Relaxed point defects in Th2YSeCuO5 (P4/nmm)

Each is one defect in a periodic cell, named by the atoms that it adds and removes. Nearby atoms may have rearranged, and its site needn't be the most stable one. Unless it was free, the lattice is the bulk crystal's, which may come from another functional.

Th in place of one Se atom (Cu10O50Se9Th21Y10, charge -1, atomic moments summing to 0.8 μB), loosely relaxed in r2SCAN:
100
Lattice="7.8714 -3.9357 0 3.9357 7.8714 0 3.9357 0 19.8541" pbc="T T T"
O 2.968 0.985 -0.001
O 6.906 0.992 0.004
Th 0.987 0.99 1.431
Th 4.925 0.988 1.429
Th 8.861 0.989 1.426
Th 4.923 4.927 1.427
Th 8.856 4.932 1.419
O 6.874 -2.941 2.787
O 4.903 -0.977 2.769
O 8.84 -0.978 2.785
O 2.942 0.988 2.791
O 6.881 0.989 2.776
O 10.812 0.993 2.776
O 4.901 2.958 2.769
O 8.839 2.964 2.766
O 6.878 4.934 2.776
O 4.899 6.898 2.775
Th 2.92 -0.969 4.235
Th 6.857 -0.976 4.237
Th 2.918 2.954 4.234
Th 6.859 2.961 4.221
Th 10.783 2.967 4.228
O 4.876 -0.971 5.539
O 6.844 1.005 5.532
O 10.77 0.987 5.531
O 4.883 2.966 5.538
O 4.86 6.901 5.54
O 8.814 -0.989 5.576
O 2.897 0.994 5.584
O 8.802 2.971 5.565
O 6.847 4.922 5.564
O 10.765 4.931 5.586
Y 4.869 1.023 6.729
Y 8.808 0.979 6.702
Y 4.868 4.939 6.698
Y 8.79 4.96 6.725
Y 8.798 -2.967 6.76
Se 10.675 2.893 8.145
Se 6.722 -0.83 8.159
Se 6.826 6.838 8.211
Se 10.785 -0.924 8.276
Se 6.772 2.858 8.315
Cu 10.217 -3.022 9.562
Cu 11.394 1.043 9.617
Cu 6.303 4.964 9.565
Cu 7.514 1.04 9.691
Cu 8.15 -1.756 9.824
Cu 4.859 2.846 9.819
Cu 12.097 3.517 10.029
Cu 9.578 2.732 10.286
Cu 5.877 -0.741 10.496
Cu 10.474 4.938 11.099
Se 8.182 4.611 11.177
Se 4.384 0.995 11.328
Se 8.943 0.775 11.561
Se 4.884 4.918 11.589
Th 9.125 -2.865 12.273
Y 7.16 6.591 13.034
Y 10.763 2.818 13.126
Y 6.964 2.931 13.147
Y 6.873 -0.842 13.201
Y 11.135 -0.761 13.181
O 12.921 3.056 13.981
O 10.973 4.92 14.121
O 10.883 -2.913 14.232
O 8.986 -1.01 14.167
O 4.989 -1.019 14.309
O 6.919 1.026 14.334
O 8.893 2.94 14.301
O 5.056 2.975 14.348
O 6.972 4.853 14.35
O 10.925 1.028 14.42
Th 4.939 0.992 15.67
Th 8.906 0.978 15.688
Th 12.896 1.005 15.704
Th 8.945 4.895 15.678
Th 12.88 4.927 15.67
O 8.9 -0.986 17.024
O 12.862 2.961 16.997
O 10.889 4.913 17.024
O 10.872 -2.942 17.065
O 6.928 0.983 17.075
O 10.88 0.991 17.103
O 8.907 2.939 17.059
O 4.966 2.977 17.065
O 6.97 4.922 17.08
O 8.903 6.883 17.061
Th 6.915 -0.978 18.473
Th 10.866 -0.967 18.486
Th 6.922 2.949 18.484
Th 10.858 2.948 18.479
Th 14.81 2.954 18.486
O 8.879 -0.976 19.827
O 12.816 -0.979 19.85
O 8.884 2.955 19.838
O 12.818 2.957 19.821
O 6.908 4.925 19.85
O 10.84 4.925 19.833
O 8.881 6.895 19.843
O 10.843 -2.947 19.85

Th in place of one Se atom (Cu10O50Se9Th21Y10, charge -3, atomic moments summing to 0.7 μB), loosely relaxed in r2SCAN:
100
Lattice="7.8714 -3.9357 0 3.9357 7.8714 0 3.9357 0 19.8541" pbc="T T T"
O 6.911 -2.948 0.002
O 2.971 0.983 0.002
O 6.91 0.988 0.008
Th 0.988 0.991 1.418
Th 4.927 0.988 1.414
Th 8.865 0.989 1.415
Th 4.924 4.925 1.416
Th 8.86 4.932 1.408
O 6.877 -2.939 2.784
O 4.904 -0.974 2.767
O 8.841 -0.978 2.784
O 2.943 0.988 2.79
O 6.884 0.989 2.771
O 10.814 0.995 2.768
O 4.902 2.957 2.761
O 8.84 2.965 2.766
O 6.878 4.937 2.773
O 4.901 6.899 2.771
Th 2.92 -0.965 4.242
Th 6.858 -0.974 4.242
Th 2.918 2.955 4.236
Th 6.858 2.963 4.22
Th 10.784 2.971 4.231
O 4.877 -0.965 5.528
O 6.843 1.01 5.522
O 10.769 0.988 5.508
O 4.883 2.969 5.525
O 8.795 2.971 5.549
O 6.848 4.923 5.549
O 4.862 6.908 5.53
O 8.816 -0.985 5.572
O 2.898 1.002 5.584
O 10.758 4.938 5.571
Y 4.869 1.031 6.748
Y 8.808 0.983 6.719
Y 4.864 4.944 6.705
Y 8.79 4.963 6.737
Y 8.787 -2.961 6.799
Se 6.724 -0.818 8.144
Se 10.651 2.905 8.088
Se 6.853 6.843 8.177
Se 10.808 -0.879 8.261
Se 6.758 2.872 8.297
Cu 10.15 -3.013 9.543
Cu 11.448 1.1 9.6
Cu 6.239 5.016 9.562
Cu 7.535 1.06 9.695
Cu 4.861 2.883 9.848
Cu 8.106 -1.75 9.855
Cu 11.994 3.599 10.008
Cu 9.653 2.742 10.357
Cu 5.87 -0.695 10.531
Se 8.094 4.618 11.135
Cu 10.371 4.962 11.099
Se 4.308 1.014 11.29
Se 8.913 0.815 11.591
Se 4.87 4.935 11.618
Th 9.056 -2.944 12.32
Y 7.185 6.573 13.026
Y 11.119 -0.788 13.149
Y 10.799 2.801 13.109
Y 6.976 2.922 13.133
Y 6.904 -0.86 13.182
O 12.959 2.982 14.129
O 10.977 4.893 14.131
O 10.917 -2.937 14.248
O 9.005 -1.035 14.197
O 5.019 -1.029 14.319
O 6.937 1.025 14.337
O 8.909 2.929 14.297
O 5.068 2.96 14.342
O 10.922 0.998 14.435
O 6.996 4.816 14.361
Th 4.944 0.985 15.641
Th 8.969 4.883 15.647
Th 8.918 0.951 15.658
Th 12.905 1.016 15.663
Th 12.895 4.905 15.652
O 12.867 2.947 17.05
O 10.892 4.903 17.047
O 10.888 -2.949 17.082
O 8.908 -0.992 17.052
O 6.938 0.978 17.082
O 10.885 0.985 17.113
O 8.913 2.929 17.059
O 4.975 2.969 17.073
O 6.982 4.917 17.083
O 8.913 6.875 17.071
Th 6.922 -0.982 18.452
Th 10.871 -0.971 18.465
Th 6.929 2.946 18.458
Th 10.866 2.942 18.461
Th 14.816 2.948 18.468
O 8.882 -0.978 19.837
O 8.887 2.954 19.837
O 12.822 2.955 19.838
O 6.911 4.922 19.848
O 10.843 4.923 19.84
O 8.886 6.892 19.849
O 12.821 -0.98 19.852

Th in place of one Cu atom (Cu9O50Se10Th21Y10, charge +3), loosely relaxed in r2SCAN:
100
Lattice="7.8714 -3.9357 0 3.9357 7.8714 0 3.9357 0 19.8541" pbc="T T T"
O 6.891 4.936 0
Th 0.992 0.995 1.37
Th 4.928 1.002 1.368
Th 8.866 0.993 1.362
Th 4.934 4.932 1.37
Th 8.867 4.935 1.366
O 6.905 -2.941 2.769
O 4.943 -0.967 2.785
O 8.878 -0.974 2.778
O 2.97 0.995 2.792
O 6.906 0.997 2.776
O 10.841 0.987 2.777
O 4.945 2.965 2.778
O 8.881 2.959 2.779
O 6.912 4.933 2.782
O 4.947 6.897 2.78
Th 2.993 -0.974 4.135
Th 6.913 -0.964 4.115
Th 10.847 2.945 4.115
Th 2.982 2.961 4.13
Th 6.929 2.962 4.122
O 4.972 2.95 5.54
O 6.952 4.921 5.548
O 10.844 4.924 5.518
O 4.965 6.887 5.547
O 4.974 -0.973 5.585
O 8.889 -0.965 5.557
O 2.996 0.993 5.6
O 6.945 0.993 5.562
O 10.863 0.994 5.562
O 8.908 2.947 5.58
Y 8.83 -2.945 6.492
Y 4.976 4.912 6.549
Y 5.004 1.002 6.576
Y 8.896 0.997 6.61
Y 8.911 4.908 6.593
Se 11.024 -0.801 8.231
Se 7.053 -1.03 8.326
Se 7.007 2.946 8.311
Se 7.137 6.636 8.303
Se 11.099 3.041 8.419
Cu 5.015 5.96 9.542
Th 2.511 0.967 9.809
Cu 6.788 1.104 9.814
Cu 9.047 2.858 9.791
Cu 5.144 -1.062 9.927
Cu 5.042 3.127 9.886
Cu 7.11 4.688 10.007
Cu 10.766 4.812 10.012
Cu 10.738 0.686 10.127
Cu 8.122 -0.9 10.401
Se 4.828 1.007 11.359
Se 8.816 1.071 11.474
Se 4.952 4.918 11.604
Se 8.879 4.933 11.55
Se 8.577 -2.881 11.814
Y 6.862 2.992 13.226
Y 6.824 -0.973 13.296
Y 10.77 -0.931 13.273
Y 10.757 2.977 13.259
Y 6.85 6.871 13.282
O 6.837 1.018 14.24
O 4.881 2.975 14.25
O 10.787 -2.928 14.252
O 4.864 -0.955 14.286
O 8.81 -0.946 14.304
O 10.783 1.013 14.282
O 8.806 2.97 14.285
O 12.752 2.967 14.28
O 6.859 4.93 14.293
O 10.763 4.935 14.341
Th 4.886 1.015 15.697
Th 8.817 1.01 15.71
Th 12.76 1.004 15.711
Th 8.825 4.933 15.731
Th 12.762 4.937 15.716
O 6.86 1.005 17.048
O 10.8 -2.932 17.051
O 8.834 -0.964 17.066
O 10.798 1.003 17.058
O 4.898 2.973 17.051
O 8.836 2.97 17.069
O 12.774 2.969 17.06
O 6.859 4.937 17.07
O 10.804 4.936 17.083
O 8.837 6.91 17.06
Th 6.877 -0.966 18.469
Th 10.81 -0.966 18.466
Th 6.874 2.969 18.47
Th 10.815 2.968 18.472
Th 14.751 2.969 18.468
O 10.825 -2.935 19.841
O 12.787 -0.97 19.844
O 6.889 1.002 19.848
O 10.825 0.998 19.847
O 8.852 2.966 19.848
O 12.79 2.966 19.848
O 6.891 4.934 19.849
O 8.853 6.902 19.848
O 8.852 -0.967 19.851

Th in place of one Cu atom (Cu9O50Se10Th21Y10, charge +2, atomic moments summing to 0.6 μB), loosely relaxed in r2SCAN:
100
Lattice="7.8714 -3.9357 0 3.9357 7.8714 0 3.9357 0 19.8541" pbc="T T T"
O 6.894 4.939 -0.002
Th 0.997 0.995 1.38
Th 4.932 1.001 1.378
Th 8.872 0.994 1.374
Th 4.938 4.932 1.38
Th 8.872 4.936 1.376
O 6.913 -2.944 2.772
O 4.951 -0.97 2.785
O 8.886 -0.976 2.783
O 2.976 0.992 2.794
O 6.913 0.993 2.776
O 10.847 0.985 2.781
O 4.952 2.962 2.78
O 8.89 2.959 2.78
O 6.917 4.93 2.779
O 4.952 6.896 2.784
Th 6.923 -0.973 4.141
Th 10.861 2.944 4.142
Th 6.938 2.956 4.141
Th 3 -0.978 4.158
Th 2.99 2.956 4.154
O 4.983 2.942 5.545
O 6.963 4.907 5.539
O 10.846 4.919 5.526
O 4.977 -0.977 5.579
O 8.902 -0.961 5.568
O 3.016 0.989 5.6
O 6.954 0.99 5.563
O 10.878 0.986 5.566
O 8.918 2.933 5.58
O 4.978 6.873 5.561
Y 8.865 -2.947 6.549
Y 5.017 0.992 6.599
Y 8.913 0.991 6.638
Y 4.992 4.9 6.571
Y 8.928 4.893 6.609
Se 6.957 -0.98 8.286
Se 11.053 -0.797 8.273
Se 7.017 2.934 8.315
Se 7.154 6.541 8.306
Se 11.015 2.988 8.408
Cu 4.984 5.938 9.491
Th 2.486 0.873 9.734
Cu 6.741 1.101 9.813
Cu 9.017 2.827 9.828
Cu 5.045 3.148 9.903
Cu 10.76 4.813 9.942
Cu 5.147 -1.08 9.981
Cu 7.093 4.692 10.031
Cu 10.719 0.661 10.154
Cu 8.099 -0.897 10.326
Se 4.849 1.04 11.382
Se 8.804 1.043 11.5
Se 8.881 4.91 11.566
Se 4.952 4.977 11.604
Se 8.525 -2.836 11.786
Y 10.766 -0.922 13.245
Y 6.855 2.996 13.203
Y 10.757 2.994 13.239
Y 6.82 -0.952 13.271
Y 6.851 6.885 13.256
O 10.784 -2.915 14.243
O 4.876 2.986 14.247
O 4.863 -0.944 14.282
O 8.809 -0.935 14.303
O 6.838 1.03 14.251
O 10.784 1.023 14.274
O 8.804 2.977 14.281
O 12.753 2.982 14.276
O 6.857 4.941 14.288
O 10.762 4.95 14.343
Th 4.884 1.024 15.681
Th 8.818 1.018 15.695
Th 12.759 1.013 15.693
Th 8.823 4.943 15.713
Th 12.761 4.948 15.698
O 10.801 -2.925 17.047
O 6.859 1.012 17.049
O 4.898 2.981 17.048
O 8.836 -0.957 17.066
O 10.799 1.01 17.055
O 8.836 2.978 17.066
O 12.775 2.977 17.056
O 6.858 4.943 17.066
O 10.804 4.943 17.081
O 8.837 6.918 17.057
Th 6.878 -0.962 18.466
Th 10.812 -0.961 18.462
Th 6.876 2.972 18.467
Th 10.817 2.974 18.469
Th 14.752 2.975 18.464
O 10.828 -2.932 19.84
O 12.79 -0.969 19.844
O 6.892 1.004 19.849
O 10.829 1.001 19.846
O 8.855 2.968 19.847
O 12.793 2.968 19.847
O 6.894 4.938 19.848
O 8.854 6.904 19.847
O 8.856 -0.965 19.85

Th in place of one Y atom (Cu20O100Se20Th41Y19, charge +1), relaxed in r2SCAN:
200
Lattice="-3.9357 11.8071 0 -11.8071 -3.9357 0 3.9357 0 19.8541" pbc="T T T"
O -8.857 -2.951 0.004
O -10.823 -0.986 0.003
O -0.982 0.984 0.003
O -14.758 6.89 0.003
Th -10.823 -2.952 1.399
Th -10.823 0.987 1.39
Th -6.885 0.987 1.388
Th -2.954 0.984 1.39
Th -10.82 4.918 1.388
Th -6.887 4.92 1.389
Th -2.954 4.922 1.388
Th -10.821 8.855 1.39
Th -6.889 8.853 1.388
Th -2.952 8.853 1.39
O -8.853 -2.951 2.823
O -10.824 -0.982 2.823
O -6.89 -0.981 2.807
O -2.949 -0.986 2.807
O -12.793 0.981 2.807
O -8.854 0.981 2.806
O -4.917 0.983 2.804
O -0.986 0.983 2.824
O -10.824 2.95 2.804
O -6.888 2.951 2.803
O -2.949 2.954 2.806
O -12.788 4.922 2.807
O -8.855 4.92 2.803
O -4.919 4.919 2.803
O -14.758 6.885 2.823
O -10.826 6.886 2.806
O -6.886 6.888 2.803
O -2.95 6.89 2.804
O -8.857 8.856 2.804
O -4.921 8.859 2.806
Th -8.843 -0.97 4.196
Th -4.919 -0.984 4.204
Th -12.791 2.952 4.204
Th -8.854 2.958 4.204
Th -4.925 2.952 4.204
Th -0.997 2.964 4.196
Th -12.777 6.876 4.196
Th -8.849 6.887 4.205
Th -4.92 6.882 4.204
Th -4.931 10.81 4.196
O -8.871 -2.951 5.648
O -10.823 -0.999 5.648
O -6.892 -0.992 5.61
O -2.947 -0.976 5.61
O -8.866 0.982 5.609
O -4.93 0.982 5.608
O -0.968 0.984 5.648
O -2.95 2.94 5.609
O -10.825 2.963 5.607
O -6.892 2.951 5.607
O -12.798 4.924 5.61
O -8.856 4.924 5.607
O -4.918 4.915 5.606
O -0.976 4.915 5.609
O -10.825 6.899 5.608
O -6.883 6.889 5.607
O -2.95 6.877 5.607
O -8.844 8.858 5.608
O -4.908 8.857 5.609
O -2.951 10.838 5.648
Y -10.825 1.026 6.729
Y -6.894 0.988 6.719
Y -2.994 0.983 6.73
Y -10.818 4.927 6.719
Y -6.887 4.92 6.719
Y -2.956 4.912 6.719
Y -2.95 8.813 6.729
Y -10.781 8.857 6.729
Y -6.88 8.851 6.72
Th 0.984 0.984 6.859
Se -8.838 -0.967 8.397
Se -4.921 -0.985 8.361
Se -8.857 2.953 8.354
Se -4.918 2.954 8.355
Se -1.003 2.972 8.398
Se -12.767 6.868 8.395
Se -8.856 6.889 8.357
Se -4.918 6.886 8.356
Se -0.985 6.886 8.357
Se -4.936 10.805 8.395
Cu -8.843 -2.953 9.939
Cu -2.975 -0.992 9.947
Cu -8.854 1.016 9.946
Cu -4.924 0.993 9.916
Cu -0.995 0.985 9.938
Cu -10.819 2.953 9.917
Cu -6.886 2.957 9.913
Cu 0.982 2.964 9.942
Cu -8.852 4.915 9.916
Cu -4.924 4.924 9.919
Cu -6.888 6.88 9.918
Cu -2.956 6.885 9.92
Cu -8.852 8.848 9.92
Cu -4.921 8.822 9.948
Cu -0.976 8.824 9.947
Cu -2.948 10.809 9.937
Cu -6.863 -0.978 9.952
Cu -2.981 2.962 9.95
Cu -0.992 4.95 9.951
Cu -10.795 6.878 9.951
Se -6.884 -2.952 11.476
Se -10.824 0.988 11.475
Se -6.883 0.994 11.473
Se -2.956 0.983 11.471
Se 0.985 0.982 11.468
Se -10.816 4.91 11.477
Se -6.888 4.918 11.468
Se -2.96 4.928 11.477
Se -6.892 8.847 11.476
Se -2.949 8.854 11.473
Y -8.853 -0.983 13.122
Y -4.92 -0.984 13.121
Y -0.985 -0.985 13.121
Y -8.854 2.953 13.12
Y -4.922 2.953 13.119
Y -0.985 2.953 13.121
Y -12.788 6.887 13.122
Y -8.854 6.887 13.121
Y -4.921 6.887 13.12
Y -0.983 6.888 13.121
O -8.854 -2.952 14.229
O -6.887 -0.984 14.229
O -2.952 -0.984 14.227
O -8.854 0.984 14.227
O -4.92 0.984 14.227
O -0.984 0.984 14.226
O -10.822 2.952 14.228
O -6.888 2.953 14.228
O -2.952 2.952 14.225
O 0.984 2.951 14.225
O -8.855 4.92 14.228
O -4.92 4.92 14.226
O -0.983 4.92 14.226
O -10.822 6.888 14.229
O -6.888 6.888 14.228
O -2.952 6.889 14.226
O -8.856 8.856 14.23
O -4.92 8.856 14.227
O -0.983 8.856 14.228
O -2.951 10.824 14.226
Th -6.887 -2.952 15.629
Th -6.887 0.984 15.627
Th -2.952 0.984 15.625
Th 0.984 0.984 15.626
Th -10.822 4.92 15.627
Th -6.888 4.92 15.627
Th -2.952 4.92 15.625
Th 0.985 4.919 15.626
Th -6.888 8.856 15.627
Th -2.951 8.856 15.626
O -6.887 -0.985 17.038
O -2.953 -0.984 17.035
O -8.855 0.983 17.035
O -4.92 0.983 17.034
O -0.984 0.984 17.032
O 2.952 0.984 17.038
O -6.887 2.951 17.034
O -2.952 2.952 17.031
O 0.985 2.951 17.033
O -8.856 4.92 17.035
O -4.92 4.92 17.032
O -0.983 4.92 17.032
O -10.823 6.888 17.038
O -6.889 6.889 17.035
O -2.951 6.888 17.032
O 0.985 6.888 17.033
O -8.856 8.855 17.039
O -4.92 8.856 17.032
O -0.983 8.857 17.034
O -2.95 10.824 17.034
Th -8.855 -0.984 18.439
Th -4.919 -0.984 18.439
Th -0.984 -0.984 18.435
Th -8.855 2.952 18.436
Th -4.919 2.951 18.435
Th -0.983 2.952 18.434
Th -8.855 6.888 18.44
Th -4.92 6.887 18.435
Th -0.984 6.888 18.435
Th -0.984 10.823 18.439
O -2.952 -0.985 19.849
O 0.984 -0.983 19.848
O -8.854 0.984 19.848
O -4.92 0.984 19.848
O -0.983 0.984 19.846
O -6.887 2.951 19.847
O -2.951 2.951 19.845
O 0.985 2.951 19.848
O -8.856 4.92 19.849
O -4.92 4.919 19.845
O -0.983 4.92 19.845
O -6.888 6.889 19.849
O -2.952 6.888 19.845
O 0.984 6.888 19.847
O -4.92 8.856 19.847
O -0.983 8.856 19.848
